Relaxed crystal structures

TaNb2O5 (R-3m), relaxed in r2SCAN:
{"group": "R-3m", "cell": {"a": 2.973, "c": 38.795}, "sites": [["Ta", "3a", 0, 0, 0], ["Nb", "6c", 0, 0, 0.1282], ["O", "3b", 0, 0, 0.5], ["O", "6c", 0, 0, 0.3043], ["O", "6c", 0, 0, 0.432]]}

TaNb2O5 (Pm-3n), relaxed in r2SCAN:
{"group": "Pm-3n", "cell": {"a": 8.298}, "sites": [["Ta", "6c", 0.25, 0, 0.5], ["Nb", "12f", 0.2379, 0, 0], ["O", "6b", 0, 0.5, 0.5], ["O", "24k", 0, 0.257, 0.2469]]}

TaNb2O5 (R-3), relaxed in r2SCAN:
{"group": "R-3", "cell": {"a": 7.933, "c": 56.854}, "sites": [["Nb", "18f", 0.2098, 0.0206, 0.0199], ["Nb", "18f", 0.8905, 0.3852, 0.1056], ["Nb", "18f", 0.4476, 0.3105, 0.0659], ["Nb", "6c", 0, 0, 0.0727], ["Ta", "6c", 0, 0, 0.3178], ["Ta", "6c", 0, 0, 0.4415], ["Ta", "18f", 0.2434, 0.0442, 0.1477], ["O", "18f", 0.2585, 0.8287, 0.0003], ["O", "18f", 0.1766, 0.202, 0.0452], ["O", "18f", 0.9371, 0.1829, 0.085], ["O", "18f", 0.3918, 0.4922, 0.0859], ["O", "18f", 0.4881, 0.1267, 0.041], ["O", "18f", 0.8499, 0.5775, 0.1269], ["O", "18f", 0.1415, 0.4402, 0.1263], ["O", "6c", 0, 0, 0.1282], ["O", "18f", 0.1787, 0.2371, 0.1666]]}

TaNb2O5 (Cm), relaxed in r2SCAN:
{"group": "Cm", "cell": {"a": 10.364, "b": 5.966, "c": 18.804, "beta": 100.62}, "sites": [["Ta", "2a", 0, 0, 0], ["Ta", "2a", 0.0046, 0, 0.5007], ["Ta", "2a", 0.4575, 0, 0.3732], ["Ta", "2a", 0.5436, 0, 0.6255], ["Ta", "4b", 0.2445, 0.2268, 0.502], ["Nb", "2a", 0.0923, 0, 0.749], ["Nb", "2a", 0.4478, 0, 0.8757], ["Nb", "2a", 0.5525, 0, 0.1247], ["Nb", "2a", 0.9074, 0, 0.2512], ["Nb", "4b", 0.1726, 0.2656, 0.2514], ["Nb", "4b", 0.2136, 0.2343, 0.8756], ["Nb", "4b", 0.2864, 0.266, 0.1247], ["Nb", "4b", 0.3274, 0.2339, 0.7488], ["O", "2a", 0.1025, 0, 0.3069], ["O", "2a", 0.1364, 0, 0.9379], ["O", "2a", 0.174, 0, 0.5727], ["O", "2a", 0.2307, 0, 0.1894], ["O", "2a", 0.3209, 0, 0.4382], ["O", "2a", 0.3572, 0, 0.0704], ["O", "2a", 0.4036, 0, 0.6847], ["O", "2a", 0.5983, 0, 0.317], ["O", "2a", 0.643, 0, 0.9301], ["O", "2a", 0.6787, 0, 0.5602], ["O", "2a", 0.77, 0, 0.8116], ["O", "2a", 0.8117, 0, 0.4507], ["O", "2a", 0.8639, 0, 0.0628], ["O", "2a", 0.8973, 0, 0.694], ["O", "4b", 0.02, 0.2501, 0.8117], ["O", "4b", 0.0571, 0.2627, 0.4424], ["O", "4b", 0.0997, 0.2358, 0.0628], ["O", "4b", 0.1382, 0.2663, 0.6856], ["O", "4b", 0.3604, 0.2386, 0.3165], ["O", "4b", 0.4003, 0.2639, 0.938], ["O", "4b", 0.4354, 0.2412, 0.5596], ["O", "4b", 0.4799, 0.2492, 0.1893]]}

TaNb2O5 (P-1), relaxed in r2SCAN:
{"group": "P-1", "cell": {"a": 7.967, "b": 7.967, "c": 19.378, "alpha": 90.05, "beta": 78.14, "gamma": 120.09}, "sites": [["Nb", "2i", 0.7503, 0.9584, 0.0597], ["Nb", "2i", 0.9819, 0.7921, 0.0598], ["Nb", "2i", 0.1487, 0.1905, 0.0597], ["Nb", "2i", 0.9047, 0.5336, 0.3214], ["Nb", "2i", 0.146, 0.3722, 0.3215], ["Nb", "2i", 0.3069, 0.7754, 0.3214], ["Nb", "2i", 0.4124, 0.6155, 0.1999], ["Nb", "2i", 0.1855, 0.7983, 0.2], ["Nb", "2i", 0.0018, 0.388, 0.2002], ["Ta", "2i", 0.8571, 0.9289, 0.2149], ["Ta", "2i", 0.3018, 0.6513, 0.047], ["Ta", "2i", 0.5478, 0.7722, 0.6814], ["Nb", "2i", 0.9486, 0.8979, 0.4444], ["Ta", "2i", 0.6562, 0.0522, 0.4422], ["Ta", "2i", 0.5076, 0.608, 0.4418], ["O", "2i", 0.74, 0.1699, 0.0006], ["O", "2i", 0.8294, 0.5698, 0.0007], ["O", "2i", 0.4297, 0.2595, 0.0006], ["O", "2i", 0.7322, 0.7508, 0.1366], ["O", "2i", 0.1131, 0.9822, 0.1365], ["O", "2i", 0.8822, 0.1315, 0.1365], ["O", "2i", 0.9062, 0.7492, 0.2571], ["O", "2i", 0.995, 0.1584, 0.2571], ["O", "2i", 0.5858, 0.8383, 0.2568], ["O", "2i", 0.4139, 0.4049, 0.2579], ["O", "2i", 0.3389, 0.0107, 0.2579], ["O", "2i", 0.7324, 0.3295, 0.2581], ["O", "2i", 0.4322, 0.829, 0.1241], ["O", "2i", 0.0473, 0.6038, 0.1242], ["O", "2i", 0.2721, 0.4444, 0.1241], ["O", "2i", 0.8755, 0.3064, 0.3821], ["O", "2i", 0.3148, 0.5718, 0.3817], ["O", "2i", 0.0489, 0.7429, 0.3818], ["O", "2i", 0.5868, 0.4472, 0.3754], ["O", "2i", 0.1817, 0.1425, 0.3754], ["O", "2i", 0.484, 0.0403, 0.3755], ["O", "2i", 0.7404, 0.8731, 0.3844], ["O", "2i", 0.8434, 0.0721, 0.4978], ["O", "2i", 0.4274, 0.7715, 0.4985], ["O", "2i", 0.7258, 0.653, 0.5003]]}

TaNb2O5 (P-1), relaxed in r2SCAN:
{"group": "P-1", "cell": {"a": 8, "b": 7.941, "c": 19.588, "alpha": 90.69, "beta": 77.87, "gamma": 119.97}, "sites": [["Nb", "2i", 0.7518, 0.9607, 0.0591], ["Nb", "2i", 0.9822, 0.793, 0.0591], ["Nb", "2i", 0.1487, 0.1922, 0.0591], ["Nb", "2i", 0.915, 0.5537, 0.3173], ["Nb", "2i", 0.1494, 0.3797, 0.3159], ["Nb", "2i", 0.3114, 0.7859, 0.3179], ["Nb", "2i", 0.4125, 0.6219, 0.1981], ["Nb", "2i", 0.1889, 0.8034, 0.1975], ["Nb", "2i", 0.0059, 0.3973, 0.1987], ["Ta", "2i", 0.8583, 0.9355, 0.2116], ["Ta", "2i", 0.3049, 0.6538, 0.0459], ["Ta", "2i", 0.5448, 0.7673, 0.687], ["Nb", "2i", 0.9686, 0.9181, 0.4454], ["Ta", "2i", 0.6803, 0.0819, 0.4354], ["Ta", "2i", 0.496, 0.6012, 0.4342], ["O", "2i", 0.7409, 0.1703, 0.0007], ["O", "2i", 0.8275, 0.5689, 0.0012], ["O", "2i", 0.4277, 0.258, 0.001], ["O", "2i", 0.732, 0.7535, 0.1355], ["O", "2i", 0.1145, 0.9852, 0.135], ["O", "2i", 0.8845, 0.1379, 0.1355], ["O", "2i", 0.9152, 0.7664, 0.2563], ["O", "2i", 0.9885, 0.1627, 0.257], ["O", "2i", 0.5893, 0.8405, 0.2568], ["O", "2i", 0.4177, 0.412, 0.257], ["O", "2i", 0.3459, 0.0209, 0.255], ["O", "2i", 0.7359, 0.3415, 0.2572], ["O", "2i", 0.4353, 0.8334, 0.1218], ["O", "2i", 0.0515, 0.6088, 0.1222], ["O", "2i", 0.2735, 0.4482, 0.1222], ["O", "2i", 0.8779, 0.3222, 0.3804], ["O", "2i", 0.3107, 0.5778, 0.3824], ["O", "2i", 0.0583, 0.7519, 0.3812], ["O", "2i", 0.5952, 0.468, 0.3716], ["O", "2i", 0.1902, 0.1556, 0.3734], ["O", "2i", 0.4952, 0.0543, 0.3719], ["O", "2i", 0.7278, 0.8707, 0.3928], ["O", "2i", 0.8562, 0.0923, 0.4926], ["O", "2i", 0.442, 0.8123, 0.4932], ["O", "2i", 0.6866, 0.627, 0.4964]]}

Nb3O5 (Cm), no spin, relaxed in r2SCAN:
{"group": "Cm", "cell": {"a": 10.399, "b": 5.96, "c": 18.812, "beta": 100.79}, "sites": [["Nb", "2a", 0, 0, 0], ["Nb", "2a", 0.0001, 0, 0.4998], ["Nb", "2a", 0.4587, 0, 0.3752], ["Nb", "2a", 0.5453, 0, 0.6221], ["Nb", "4b", 0.245, 0.2173, 0.5017], ["Nb", "2a", 0.089, 0, 0.7483], ["Nb", "2a", 0.4481, 0, 0.8761], ["Nb", "2a", 0.5527, 0, 0.1247], ["Nb", "2a", 0.9092, 0, 0.2518], ["Nb", "4b", 0.1741, 0.2661, 0.252], ["Nb", "4b", 0.2129, 0.2344, 0.8756], ["Nb", "4b", 0.2871, 0.2656, 0.1247], ["Nb", "4b", 0.3256, 0.2327, 0.7481], ["O", "2a", 0.1038, 0, 0.3066], ["O", "2a", 0.1366, 0, 0.9379], ["O", "2a", 0.1662, 0, 0.5707], ["O", "2a", 0.2314, 0, 0.189], ["O", "2a", 0.3199, 0, 0.4345], ["O", "2a", 0.3577, 0, 0.0705], ["O", "2a", 0.3998, 0, 0.6865], ["O", "2a", 0.5989, 0, 0.3155], ["O", "2a", 0.6431, 0, 0.9303], ["O", "2a", 0.6763, 0, 0.5634], ["O", "2a", 0.769, 0, 0.8123], ["O", "2a", 0.8145, 0, 0.4509], ["O", "2a", 0.8639, 0, 0.063], ["O", "2a", 0.8946, 0, 0.6941], ["O", "4b", 0.0187, 0.2497, 0.8125], ["O", "4b", 0.0583, 0.2647, 0.443], ["O", "4b", 0.1007, 0.2365, 0.063], ["O", "4b", 0.1359, 0.2642, 0.6874], ["O", "4b", 0.3615, 0.2407, 0.3149], ["O", "4b", 0.3997, 0.2629, 0.938], ["O", "4b", 0.4356, 0.241, 0.56], ["O", "4b", 0.4809, 0.2494, 0.1887]]}

Nb3O5 (P-1), no spin, relaxed in r2SCAN:
{"group": "P-1", "cell": {"a": 7.986, "b": 7.938, "c": 19.598, "alpha": 90.65, "beta": 77.8, "gamma": 120.02}, "sites": [["Nb", "2i", 0.7497, 0.9597, 0.0593], ["Nb", "2i", 0.9819, 0.7919, 0.0594], ["Nb", "2i", 0.1489, 0.193, 0.0594], ["Nb", "2i", 0.9093, 0.5493, 0.3172], ["Nb", "2i", 0.1475, 0.3778, 0.3161], ["Nb", "2i", 0.3086, 0.7864, 0.3179], ["Nb", "2i", 0.4123, 0.6205, 0.198], ["Nb", "2i", 0.1869, 0.8036, 0.1971], ["Nb", "2i", 0.0029, 0.3948, 0.1983], ["Nb", "2i", 0.855, 0.9342, 0.2127], ["Nb", "2i", 0.3047, 0.6537, 0.0454], ["Nb", "2i", 0.5476, 0.7712, 0.6858], ["Nb", "2i", 0.964, 0.9148, 0.4444], ["Nb", "2i", 0.683, 0.0799, 0.4366], ["Nb", "2i", 0.4911, 0.5987, 0.4346], ["O", "2i", 0.7412, 0.1693, 0.001], ["O", "2i", 0.8286, 0.5703, 0.0014], ["O", "2i", 0.4264, 0.2578, 0.0014], ["O", "2i", 0.7309, 0.7528, 0.1345], ["O", "2i", 0.1148, 0.9849, 0.134], ["O", "2i", 0.884, 0.1379, 0.1345], ["O", "2i", 0.9112, 0.762, 0.2555], ["O", "2i", 0.9897, 0.163, 0.2568], ["O", "2i", 0.5853, 0.8417, 0.2566], ["O", "2i", 0.4165, 0.414, 0.2568], ["O", "2i", 0.3399, 0.018, 0.2543], ["O", "2i", 0.7349, 0.3387, 0.2557], ["O", "2i", 0.4344, 0.8336, 0.1228], ["O", "2i", 0.0481, 0.6071, 0.123], ["O", "2i", 0.2726, 0.4466, 0.1232], ["O", "2i", 0.8762, 0.3223, 0.3801], ["O", "2i", 0.3081, 0.5781, 0.382], ["O", "2i", 0.0525, 0.7506, 0.3808], ["O", "2i", 0.5942, 0.4669, 0.372], ["O", "2i", 0.1821, 0.1508, 0.3738], ["O", "2i", 0.4907, 0.0518, 0.3714], ["O", "2i", 0.7296, 0.8698, 0.3921], ["O", "2i", 0.8588, 0.0921, 0.4943], ["O", "2i", 0.4412, 0.811, 0.4937], ["O", "2i", 0.69, 0.6311, 0.4967]]}

TaNb2O5 (P1), relaxed in r2SCAN:
{"group": "P1", "cell": {"a": 7.948, "b": 7.961, "c": 19.419, "alpha": 90.01, "beta": 78.1, "gamma": 119.99}, "sites": [["Nb", "1a", 0.75, 0.958, 0.06], ["Nb", "1a", 0.2507, 0.0418, 0.9406], ["Nb", "1a", 0.9821, 0.7921, 0.06], ["Nb", "1a", 0.0186, 0.2079, 0.9406], ["Nb", "1a", 0.1482, 0.1899, 0.0601], ["Nb", "1a", 0.8522, 0.81, 0.9406], ["Nb", "1a", 0.9028, 0.5287, 0.3196], ["Nb", "1a", 0.0986, 0.4673, 0.679], ["Nb", "1a", 0.1503, 0.3742, 0.3194], ["Nb", "1a", 0.8579, 0.6301, 0.6788], ["Nb", "1a", 0.3047, 0.7766, 0.3196], ["Nb", "1a", 0.6943, 0.2255, 0.679], ["Nb", "1a", 0.4135, 0.6155, 0.1987], ["Nb", "1a", 0.5891, 0.3856, 0.8], ["Nb", "1a", 0.1843, 0.7974, 0.1986], ["Nb", "1a", 0.8167, 0.2029, 0.8001], ["Nb", "1a", 0.0021, 0.3868, 0.1988], ["Nb", "1a", 0.9993, 0.613, 0.8001], ["Ta", "1a", 0.8544, 0.9276, 0.2171], ["Ta", "1a", 0.1442, 0.0714, 0.7862], ["Ta", "1a", 0.3023, 0.6508, 0.0464], ["Ta", "1a", 0.699, 0.3494, 0.9531], ["Ta", "1a", 0.5474, 0.7731, 0.6819], ["Ta", "1a", 0.4506, 0.2236, 0.3194], ["Nb", "1a", 0.9319, 0.8925, 0.4371], ["Nb", "1a", 0.6695, 0.0427, 0.4381], ["Ta", "1a", 0.5213, 0.6248, 0.4356], ["Ta", "1a", 0.0452, 0.1004, 0.5549], ["Ta", "1a", 0.3485, 0.9428, 0.5538], ["Ta", "1a", 0.5027, 0.398, 0.5562], ["O", "1a", 0.7401, 0.1699, 0.0003], ["O", "1a", 0.2608, 0.8302, 0.9987], ["O", "1a", 0.8307, 0.5702, 0.0002], ["O", "1a", 0.1712, 0.4298, 0.9987], ["O", "1a", 0.4306, 0.2603, 0.0003], ["O", "1a", 0.5716, 0.7409, 0.9987], ["O", "1a", 0.7334, 0.7517, 0.1362], ["O", "1a", 0.2698, 0.2501, 0.8633], ["O", "1a", 0.1119, 0.9819, 0.1363], ["O", "1a", 0.8878, 0.0185, 0.8632], ["O", "1a", 0.8814, 0.1299, 0.1363], ["O", "1a", 0.1198, 0.8686, 0.8633], ["O", "1a", 0.9022, 0.7407, 0.254], ["O", "1a", 0.0967, 0.2515, 0.7428], ["O", "1a", 1.0034, 0.1618, 0.2544], ["O", "1a", 0.0088, 0.8439, 0.7425], ["O", "1a", 0.5822, 0.843, 0.2535], ["O", "1a", 0.4161, 0.1636, 0.7425], ["O", "1a", 0.4181, 0.4084, 0.2569], ["O", "1a", 0.5893, 0.5978, 0.7418], ["O", "1a", 0.3339, 0.0098, 0.2568], ["O", "1a", 0.6634, 0.9905, 0.7418], ["O", "1a", 0.732, 0.325, 0.257], ["O", "1a", 0.2705, 0.6722, 0.742], ["O", "1a", 0.4318, 0.8294, 0.1226], ["O", "1a", 0.5697, 0.1723, 0.8753], ["O", "1a", 0.0469, 0.6021, 0.1227], ["O", "1a", 0.9546, 0.397, 0.8753], ["O", "1a", 0.2747, 0.4448, 0.1226], ["O", "1a", 0.7294, 0.5568, 0.8752], ["O", "1a", 0.8784, 0.3031, 0.3795], ["O", "1a", 0.1278, 0.6951, 0.6179], ["O", "1a", 0.3187, 0.5764, 0.3797], ["O", "1a", 0.688, 0.4295, 0.6186], ["O", "1a", 0.0424, 0.7417, 0.3793], ["O", "1a", 0.956, 0.257, 0.6185], ["O", "1a", 0.5863, 0.4445, 0.375], ["O", "1a", 0.4182, 0.5535, 0.6252], ["O", "1a", 0.1804, 0.1448, 0.374], ["O", "1a", 0.8248, 0.8641, 0.6245], ["O", "1a", 0.4791, 0.0375, 0.3747], ["O", "1a", 0.5143, 0.9589, 0.6243], ["O", "1a", 0.7452, 0.8703, 0.3678], ["O", "1a", 0.2617, 0.1301, 0.6093], ["O", "1a", 0.8561, 0.0796, 0.4994], ["O", "1a", 0.1465, 0.9327, 0.5055], ["O", "1a", 0.4221, 0.7701, 0.4976], ["O", "1a", 0.5687, 0.2175, 0.5054], ["O", "1a", 0.7206, 0.6436, 0.4989], ["O", "1a", 0.285, 0.3523, 0.5049]]}

TaNb2O5 (P21/m), relaxed in r2SCAN:
{"group": "P2_1/m", "cell": {"a": 5.01, "b": 8.84, "c": 12.236, "beta": 98.46}, "sites": [["Ta", "2e", 0.0397, 0.25, 0.0505], ["Ta", "4f", 0.4298, 0.0702, 0.8772], ["Nb", "2e", 0.7578, 0.25, 0.4594], ["Nb", "2e", 0.8959, 0.25, 0.7105], ["Nb", "4f", 0.0875, 0.0885, 0.2974], ["Nb", "4f", 0.2431, 0.0842, 0.5502], ["O", "2e", 0.1553, 0.25, 0.8837], ["O", "2e", 0.2511, 0.25, 0.2087], ["O", "2e", 0.5503, 0.25, 0.5972], ["O", "2e", 0.6767, 0.25, 0.9484], ["O", "2e", 0.7913, 0.25, 0.3019], ["O", "4f", 0.1435, 0.5894, 0.872], ["O", "4f", 0.2098, 0.0859, 0.7174], ["O", "4f", 0.286, 0.57, 0.2181], ["O", "4f", 0.3253, 0.0815, 0.0381], ["O", "4f", 0.4417, 0.0849, 0.411]]}
